Relaxed structures from a DFT study of these cases:
- a Si dangling bond (backed by two Si and one Ge, a model of the Pb1 centre) with added OH near the interface of SiO2 on Si0.75Ge0.25(001) strained to Si
- a Si dangling bond (backed by two Si and one Ge, a model of the Pb1 centre) near the interface of SiO2 on Si0.75Ge0.25(001) strained to Si

They can include metastable forms and reference structures, such as a clean host or a free molecule. Learned potentials proposed many of the starting structures, and made any amorphous part.

A periodic cell (Ge20H6O70Si113), relaxed in r2SCAN:
209
Lattice="10.8886 0 0 0 10.8886 0 0.5327 0.1803 30.2467" pbc="T T T"
O 2.817 8.201 0.149
O 8.33 2.713 0.246
Si 4.408 4.122 0.635
Si 1.658 7.107 0.592
Si 3.939 9.323 0.624
Si 1.285 1.287 0.708
Si 9.147 9.111 0.744
Si 7.252 1.57 0.761
Si 9.444 3.784 0.833
Si 7.456 7.384 0.756
Si 2.814 5.42 1.843
Si 5.583 8.208 1.939
Si 2.829 0.044 1.966
Si 8.323 5.53 1.965
Si 0.099 8.208 1.964
Si 5.686 2.776 2.051
Si 8.294 10.855 2.094
Si 0.048 2.613 2.176
Si 4.217 1.408 3.321
Si 1.503 4.075 3.316
Si 4.205 6.78 3.257
Si 1.473 9.558 3.34
Si 7.003 4.156 3.396
Si 9.703 6.81 3.373
Si 6.853 9.556 3.405
Si 9.615 1.283 3.519
Si 2.878 2.764 4.707
Ge 5.535 5.451 4.742
Si 2.872 8.176 4.652
Si 8.298 8.191 4.707
Si 8.313 2.761 4.78
Ge 0.141 5.414 4.758
Ge 0.127 10.824 4.839
Ge 5.509 10.915 4.787
Ge 1.523 1.397 6.148
Ge 1.536 6.837 6.128
Ge 6.946 6.844 6.143
Si 4.155 9.504 6.139
Ge 6.931 1.414 6.175
Si 4.191 4.081 6.154
Si 9.664 4.064 6.18
Si 9.61 9.48 6.188
Si 2.868 5.448 7.539
Si 8.304 5.435 7.523
Si 5.544 8.197 7.526
Si 11.003 8.156 7.531
Si 2.847 10.877 7.534
Si 8.292 10.888 7.545
Si 11.017 2.725 7.554
Si 5.547 2.76 7.55
Si 4.188 1.384 8.877
Si 9.639 1.371 8.915
Si 1.513 4.068 8.892
Si 6.949 4.088 8.9
Si 4.205 6.832 8.907
Si 9.649 6.797 8.887
Si 1.476 9.516 8.887
Si 6.915 9.538 8.895
Si 8.291 8.17 10.228
Si 2.881 2.741 10.275
Si 8.301 2.748 10.289
Ge 5.57 5.441 10.292
Ge 10.999 5.398 10.268
Si 2.848 8.199 10.272
Ge 5.529 10.913 10.277
Ge 10.992 10.859 10.298
Ge 1.528 1.371 11.682
Ge 6.904 1.419 11.709
Si 4.22 4.069 11.7
Si 9.65 4.064 11.709
Ge 1.513 6.782 11.665
Ge 6.971 6.834 11.701
Si 9.592 9.48 11.659
Si 4.162 9.566 11.681
Si 10.927 8.081 12.996
Si 5.551 8.24 13.002
Si 8.239 10.845 13.016
Si 11.035 2.719 13.053
Si 2.908 5.433 13.074
Si 8.323 5.428 13.101
Si 2.851 10.898 13.132
Si 5.545 2.783 13.162
Si 9.616 1.317 14.303
Si 1.405 9.409 14.292
Si 1.549 4.051 14.411
Si 4.257 6.894 14.381
Si 6.873 9.539 14.43
Si 4.191 1.413 14.545
Si 6.97 4.14 14.522
Si 9.639 6.789 14.503
Si 10.906 10.725 15.585
Si 2.787 8.165 15.708
Si 8.377 2.693 15.758
Ge 11.072 5.389 15.826
Si 8.267 8.227 15.795
Si 3.043 2.967 15.92
Ge 5.755 5.748 15.852
Ge 5.572 10.922 15.915
O 1.175 0.754 16.305
Si 10.172 3.546 17.026
Si 4.191 4.601 17.082
Si 1.795 6.568 17.115
Si 3.935 9.625 17.101
Si 9.408 9.76 17.095
Si 7.292 1.171 17.164
Si 0.885 1.903 17.411
O 2.373 2.564 17.422
Ge 6.912 7.218 17.482
O 3.004 5.597 17.649
O 8.363 10.91 17.653
H 3.022 10.543 17.831
O 4.975 3.952 18.351
O 1.071 7.193 18.438
O 9.968 8.964 18.422
O 6.788 2.013 18.469
Si 5.319 8.581 18.612
O 10.082 3.799 18.654
O 0.382 1.155 18.756
H 10.092 4.71 18.978
Si 6.297 3.419 19.103
O 7.491 4.524 19.094
O 9.557 6.413 19.185
Si 10.611 7.678 19.171
Si 7.942 6.069 19.366
O 5.925 9.87 19.452
O 4.757 7.54 19.764
Si 10.94 1.226 20.334
O 5.856 3.149 20.619
O 9.345 1.163 20.691
O 11.013 8.122 20.669
O 0.7 2.568 20.918
O 4.659 0.82 21.013
O 7.717 6.353 20.96
Si 5.637 10.429 20.951
O 0.703 10.757 20.966
O 3.274 3.003 21.249
Si 4.552 7.688 21.372
Si 4.729 2.373 21.472
O 1.579 4.965 21.638
Si 10.928 9.434 21.619
O 7.044 10.897 21.565
O 3.028 7.272 21.718
Si 8.601 0.264 21.828
Si 1.79 3.345 21.803
O 4.914 9.222 21.771
O 9.351 9.718 21.884
O 5.511 6.703 22.213
Si 7.008 6.138 22.411
Si 2.327 6.074 22.552
O 6.994 4.579 22.869
O 5.227 2.545 23.006
O 0.79 9.153 23.012
O 8.737 0.999 23.255
O 1.543 2.83 23.312
O 3.479 5.255 23.343
O 7.712 6.993 23.593
O 1.343 6.687 23.67
Si 6.218 3.524 23.837
H 1.989 3.256 24.051
Si 0.671 8.059 24.191
O 10.026 7.745 24.502
Si 8.101 1.227 24.715
O 7.224 2.588 24.685
O 5.351 4.388 24.899
Si 3.927 5.137 24.882
Si 8.581 7.232 24.938
O 7.197 10.818 25.133
O 2.759 4.222 25.547
O 1.372 8.617 25.516
O 4.045 6.596 25.554
O 9.336 1.444 25.736
O 8.706 5.824 25.746
O 7.959 8.384 25.903
O 5.441 8.849 25.94
Si 6.887 9.578 26.141
H 2.823 10.614 26.081
O 0.761 2.709 26.385
Si 4.548 7.682 26.647
Si 2.147 9.45 26.664
Si 2.037 3.586 26.845
Si 10.159 2.248 26.863
O 9.353 3.619 27.207
Si 8.964 5.197 27.218
O 3.258 8.423 27.291
O 3.113 2.633 27.58
O 6.928 10.207 27.64
O 5.281 4.173 27.652
O 1.631 4.805 27.815
O 5.41 6.854 27.753
O 1.089 9.969 27.777
O 10.179 6.041 27.914
O 5.371 1.466 27.968
O 10.351 1.205 28.097
O 7.602 5.367 28.066
Si 4.567 2.838 28.25
Si 6.019 5.464 28.329
Si 6.155 0.251 28.715
Si 0.576 5.551 28.781
Si 11.023 10.784 28.796
O 9.914 9.766 29.412
O 1.373 6.757 29.506
O 5.105 10.209 29.529
H 7.707 7.333 29.567
O 7.221 0.95 29.7
O 4.423 3.131 29.839
O 10.913 4.475 29.845
O 5.758 5.386 29.935
H 2.346 2.422 29.978
O 0.965 0.359 30.099

A periodic cell (Ge20H6O70Si113), relaxed in r2SCAN:
209
Lattice="10.8886 0 0 0 10.8886 0 0.5327 0.1803 30.2467" pbc="T T T"
O 2.814 8.21 0.148
O 8.328 2.721 0.245
Si 4.401 4.133 0.634
Si 1.654 7.116 0.591
Si 3.936 9.332 0.621
Si 1.28 1.297 0.707
Si 9.142 9.119 0.742
Si 7.248 1.579 0.759
Si 9.441 3.793 0.833
Si 7.452 7.392 0.755
Si 2.809 5.429 1.844
Si 5.579 8.216 1.938
Si 2.825 0.053 1.963
Si 5.681 2.785 2.049
Si 8.32 5.538 1.964
Si 0.094 8.216 1.963
Si 8.288 10.863 2.092
Si 0.044 2.622 2.176
Si 4.213 1.417 3.319
Si 1.498 4.084 3.317
Si 4.201 6.789 3.256
Si 1.469 9.566 3.338
Si 6.998 4.164 3.395
Si 9.698 6.819 3.373
Si 6.849 9.563 3.405
Si 9.611 1.29 3.517
Si 2.874 2.771 4.707
Ge 5.53 5.458 4.74
Si 2.867 8.184 4.651
Si 8.294 8.199 4.707
Ge 5.504 0.035 4.786
Si 8.308 2.768 4.778
Ge 0.136 5.422 4.759
Ge 0.122 10.831 4.837
Ge 1.519 1.404 6.147
Ge 1.532 6.846 6.128
Ge 6.941 6.851 6.142
Si 4.15 9.511 6.138
Ge 6.927 1.422 6.174
Si 4.188 4.089 6.153
Si 9.658 4.069 6.179
Si 9.607 9.488 6.188
Si 5.544 2.768 7.549
Si 8.296 5.44 7.521
Si 2.864 5.456 7.538
Si 5.538 8.203 7.525
Si 10.999 8.163 7.53
Si 2.841 10.883 7.533
Si 8.288 10.896 7.543
Si 11.012 2.731 7.553
Si 4.183 1.39 8.873
Si 9.635 1.377 8.915
Si 1.509 4.075 8.89
Si 6.941 4.095 8.903
Si 4.199 6.839 8.908
Si 9.645 6.801 8.882
Si 1.471 9.523 8.889
Si 6.91 9.545 8.892
Si 8.286 8.172 10.22
Si 2.876 2.747 10.272
Si 8.298 2.756 10.29
Ge 5.561 5.448 10.298
Ge 10.995 5.405 10.266
Si 2.843 8.205 10.276
Ge 5.523 10.919 10.272
Ge 10.986 10.864 10.3
Ge 1.525 1.379 11.68
Ge 6.898 1.423 11.702
Si 4.207 4.075 11.704
Si 9.648 4.073 11.709
Ge 1.505 6.787 11.669
Ge 6.967 6.842 11.701
Si 9.586 9.474 11.653
Si 4.159 9.574 11.68
Si 10.919 8.082 13.003
Si 5.547 8.248 13.003
Si 8.227 10.837 13.001
Si 11.034 2.728 13.052
Si 2.89 5.434 13.085
Si 8.325 5.443 13.101
Si 2.847 10.906 13.13
Si 5.543 2.789 13.156
Si 9.614 1.305 14.27
Si 1.401 9.415 14.289
Si 1.528 4.061 14.437
Si 4.25 6.9 14.374
Si 6.869 9.544 14.436
Si 4.191 1.422 14.54
Si 6.971 4.146 14.511
Si 9.636 6.792 14.522
Si 10.904 10.738 15.576
Si 8.376 2.672 15.715
Si 2.776 8.163 15.702
Ge 5.754 5.757 15.841
Si 8.268 8.243 15.808
Si 3.049 2.975 15.92
Ge 11.037 5.379 15.875
Ge 5.56 10.926 15.918
O 1.173 0.784 16.274
Si 10.137 3.496 17.041
Si 7.286 1.184 17.149
Si 4.184 4.625 17.075
Si 1.777 6.579 17.122
Si 3.918 9.627 17.097
Si 9.413 9.785 17.104
Si 0.913 1.902 17.418
O 2.404 2.552 17.427
Ge 6.896 7.229 17.481
O 2.997 5.613 17.646
O 8.361 10.935 17.655
H 3 10.545 17.821
O 6.799 2.061 18.445
O 4.979 4.008 18.359
O 1.079 7.234 18.439
O 9.991 9.012 18.432
Si 5.302 8.591 18.611
O 9.893 3.606 18.662
O 0.437 1.124 18.756
H 9.015 3.843 18.991
Si 6.281 3.442 19.105
O 7.509 4.538 19.133
O 9.538 6.477 19.171
Si 10.613 7.705 19.173
Si 7.954 6.121 19.373
O 5.91 9.884 19.443
O 4.75 7.553 19.77
Si 10.957 1.232 20.325
O 5.851 3.156 20.617
O 9.358 1.173 20.674
O 11.022 8.144 20.674
O 0.705 2.586 20.893
Si 5.638 10.441 20.946
O 4.657 0.831 21.015
O 7.709 6.38 20.967
O 0.713 10.778 20.992
O 3.274 3.017 21.25
Si 4.549 7.704 21.378
Si 4.724 2.381 21.476
O 7.051 10.915 21.54
O 1.583 4.984 21.631
Si 10.933 9.449 21.63
O 3.026 7.295 21.729
Si 8.607 0.281 21.816
Si 1.785 3.364 21.79
O 4.924 9.236 21.774
O 9.355 9.736 21.888
O 5.504 6.714 22.219
Si 7.002 6.155 22.417
Si 2.325 6.088 22.552
O 6.991 4.593 22.867
O 5.229 2.555 23.006
O 0.786 9.163 23.027
O 8.728 1.025 23.24
O 1.527 2.846 23.298
O 3.477 5.267 23.341
O 7.705 7.007 23.601
O 1.339 6.693 23.673
Si 6.217 3.537 23.838
H 1.972 3.27 24.039
Si 0.667 8.063 24.199
O 10.023 7.746 24.509
Si 8.101 1.24 24.706
O 7.223 2.602 24.687
O 5.349 4.401 24.898
Si 3.924 5.15 24.88
Si 8.576 7.242 24.945
O 7.2 10.829 25.123
O 2.756 4.234 25.545
O 1.368 8.614 25.528
O 4.043 6.608 25.552
O 9.338 1.454 25.725
O 8.693 5.832 25.751
O 7.959 8.397 25.907
O 5.442 8.861 25.934
Si 6.886 9.592 26.136
H 2.814 10.619 26.075
O 0.759 2.72 26.38
Si 4.55 7.694 26.644
Si 2.145 9.456 26.666
Si 2.034 3.597 26.842
Si 10.158 2.255 26.857
O 9.348 3.624 27.204
Si 8.958 5.202 27.221
O 3.263 8.436 27.293
O 3.109 2.644 27.576
O 6.925 10.224 27.634
O 5.276 4.185 27.651
O 5.415 6.865 27.748
O 1.627 4.814 27.813
O 1.092 9.977 27.783
O 10.175 6.047 27.914
O 5.365 1.477 27.969
O 10.348 1.21 28.088
O 7.6 5.368 28.074
Si 4.561 2.849 28.25
Si 6.015 5.473 28.329
Si 6.151 0.262 28.713
Si 0.572 5.559 28.78
Si 11.018 10.792 28.795
O 9.909 9.774 29.41
O 1.369 6.766 29.504
O 5.104 10.216 29.527
H 7.702 7.34 29.567
O 7.218 0.961 29.697
O 4.416 3.142 29.838
O 10.911 4.483 29.845
O 5.748 5.399 29.934
H 2.34 2.43 29.974
O 0.954 0.371 30.1

A periodic cell (Ge20H6O70Si113), relaxed in HSE06:
209
Lattice="10.8886 0 0 0 10.8886 0 0.5327 0.1803 30.2467" pbc="T T T"
O 2.827 8.193 0.175
O 8.33 2.713 0.275
Si 4.415 4.13 0.642
Si 1.67 7.099 0.611
Si 3.947 9.316 0.644
Si 1.29 1.276 0.719
Si 7.254 1.568 0.776
Si 7.469 7.381 0.785
Si 9.159 9.111 0.76
Si 9.446 3.78 0.857
Si 2.828 5.422 1.862
Si 2.826 0.03 1.981
Si 8.328 5.524 1.988
Si 0.105 8.2 1.977
Si 5.591 8.203 1.956
Si 5.684 2.772 2.057
Si 8.297 10.852 2.105
Si 0.057 2.605 2.186
Si 4.216 1.403 3.326
Si 1.512 4.069 3.322
Si 4.213 6.779 3.271
Si 7.002 4.148 3.405
Si 9.708 6.807 3.386
Si 1.477 9.547 3.354
Si 6.861 9.551 3.415
Si 9.619 1.279 3.526
Si 2.882 2.758 4.713
Si 2.877 8.171 4.662
Si 8.303 8.187 4.714
Si 8.316 2.756 4.783
Ge 0.148 5.407 4.764
Ge 5.538 5.445 4.751
Ge 0.128 10.816 4.845
Ge 5.511 10.912 4.79
Ge 1.541 6.831 6.134
Ge 6.95 6.839 6.148
Si 4.158 9.5 6.144
Ge 1.526 1.392 6.152
Ge 6.934 1.409 6.178
Si 4.194 4.075 6.16
Si 9.666 4.057 6.182
Si 9.612 9.475 6.195
Si 2.872 5.441 7.543
Si 8.306 5.426 7.523
Si 5.545 8.192 7.528
Si 11.005 8.15 7.532
Si 2.849 10.869 7.535
Si 8.294 10.883 7.546
Si 11.018 2.719 7.555
Si 5.55 2.756 7.551
Si 4.189 1.379 8.871
Si 9.64 1.366 8.913
Si 1.516 4.062 8.889
Si 6.95 4.082 8.9
Si 4.204 6.828 8.907
Si 9.651 6.79 8.88
Si 1.478 9.509 8.886
Si 6.917 9.533 8.891
Si 8.292 8.16 10.214
Si 2.884 2.735 10.266
Si 8.304 2.744 10.285
Ge 5.568 5.436 10.29
Ge 11.002 5.395 10.262
Si 2.848 8.193 10.271
Ge 5.53 10.908 10.269
Ge 10.992 10.851 10.293
Si 9.591 9.462 11.646
Ge 1.531 1.367 11.67
Ge 6.904 1.413 11.7
Si 4.213 4.062 11.695
Si 9.651 4.063 11.7
Ge 1.511 6.777 11.667
Ge 6.971 6.832 11.693
Si 4.16 9.564 11.673
Si 11.038 2.718 13.035
Si 10.922 8.075 12.996
Si 5.548 8.238 12.99
Si 8.235 10.821 12.993
Si 5.545 2.779 13.148
Si 2.9 5.421 13.074
Si 8.327 5.431 13.089
Si 2.851 10.894 13.122
Si 9.623 1.296 14.253
Si 1.406 9.408 14.283
Si 1.533 4.046 14.415
Si 4.252 6.891 14.361
Si 6.87 9.53 14.421
Si 4.19 1.411 14.528
Si 6.973 4.138 14.496
Si 9.633 6.785 14.505
Si 10.903 10.73 15.563
Si 8.379 2.66 15.688
Si 2.782 8.152 15.689
Ge 11.044 5.371 15.84
Ge 5.758 5.751 15.828
Si 8.258 8.225 15.794
Si 3.043 2.962 15.905
Ge 5.562 10.913 15.899
O 1.164 0.759 16.289
Si 10.14 3.493 17.003
Si 7.287 1.178 17.123
Si 4.18 4.614 17.053
Si 1.777 6.566 17.101
Si 3.924 9.614 17.084
Si 9.402 9.773 17.074
Si 0.906 1.898 17.409
O 2.397 2.543 17.405
Ge 6.894 7.215 17.48
O 2.994 5.601 17.621
O 8.358 10.926 17.622
H 3.006 10.535 17.8
O 4.981 4.002 18.333
O 6.801 2.066 18.41
O 1.065 7.218 18.409
O 9.989 8.998 18.392
O 9.884 3.634 18.615
Si 5.3 8.584 18.61
O 0.427 1.153 18.76
H 8.998 3.847 18.933
Si 6.276 3.434 19.086
O 7.502 4.529 19.133
Si 10.611 7.704 19.15
O 9.531 6.484 19.175
Si 7.956 6.108 19.378
O 5.902 9.877 19.44
O 4.749 7.553 19.771
Si 10.952 1.247 20.329
O 5.833 3.134 20.589
O 11.036 8.166 20.637
O 9.358 1.183 20.687
O 0.695 2.6 20.902
Si 5.639 10.432 20.942
O 4.654 0.815 21.013
O 7.716 6.357 20.972
O 0.713 10.792 20.984
O 3.264 2.999 21.25
Si 4.559 7.699 21.378
Si 4.715 2.367 21.463
O 7.054 10.908 21.525
O 1.593 4.981 21.646
Si 10.937 9.457 21.605
O 3.04 7.285 21.733
Si 8.607 0.273 21.811
Si 1.783 3.361 21.797
O 4.932 9.229 21.774
O 9.358 9.732 21.858
O 5.521 6.718 22.216
Si 7.01 6.144 22.422
Si 2.331 6.09 22.56
O 6.977 4.585 22.872
O 5.228 2.544 22.986
O 0.782 9.165 23.002
O 8.723 0.988 23.247
O 1.528 2.84 23.301
O 3.476 5.272 23.357
O 7.72 6.983 23.609
O 1.34 6.707 23.667
Si 6.207 3.519 23.83
H 1.959 3.267 24.045
Si 0.668 8.078 24.184
O 10.027 7.764 24.503
Si 8.099 1.228 24.708
O 7.215 2.582 24.667
O 5.331 4.361 24.898
Si 3.922 5.135 24.891
Si 8.59 7.242 24.948
O 7.201 10.824 25.148
O 1.372 8.642 25.503
O 2.743 4.237 25.556
O 4.067 6.587 25.565
O 9.337 1.464 25.718
O 8.732 5.842 25.763
O 7.961 8.394 25.904
O 5.449 8.846 25.958
H 2.828 10.623 26.095
Si 6.889 9.583 26.152
O 0.765 2.705 26.396
Si 4.553 7.679 26.656
Si 2.147 9.454 26.662
Si 10.159 2.248 26.858
Si 2.036 3.587 26.854
O 9.36 3.622 27.207
Si 8.975 5.201 27.229
O 3.254 8.418 27.279
O 3.124 2.645 27.579
O 6.919 10.215 27.65
O 5.302 4.168 27.665
O 1.623 4.791 27.834
O 5.405 6.849 27.768
O 1.088 9.963 27.778
O 10.185 6.034 27.94
O 5.363 1.466 28.002
O 10.34 1.187 28.076
O 7.608 5.376 28.064
Si 4.57 2.846 28.263
Si 6.027 5.464 28.338
Si 6.155 0.252 28.735
Si 0.58 5.541 28.805
Si 11.022 10.781 28.792
O 9.927 9.764 29.43
O 1.388 6.737 29.53
H 7.724 7.32 29.598
O 5.119 10.207 29.559
O 7.224 0.952 29.714
O 4.41 3.156 29.845
O 10.913 4.477 29.874
O 5.772 5.384 29.942
H 2.383 2.411 30.009
O 0.966 0.377 30.084
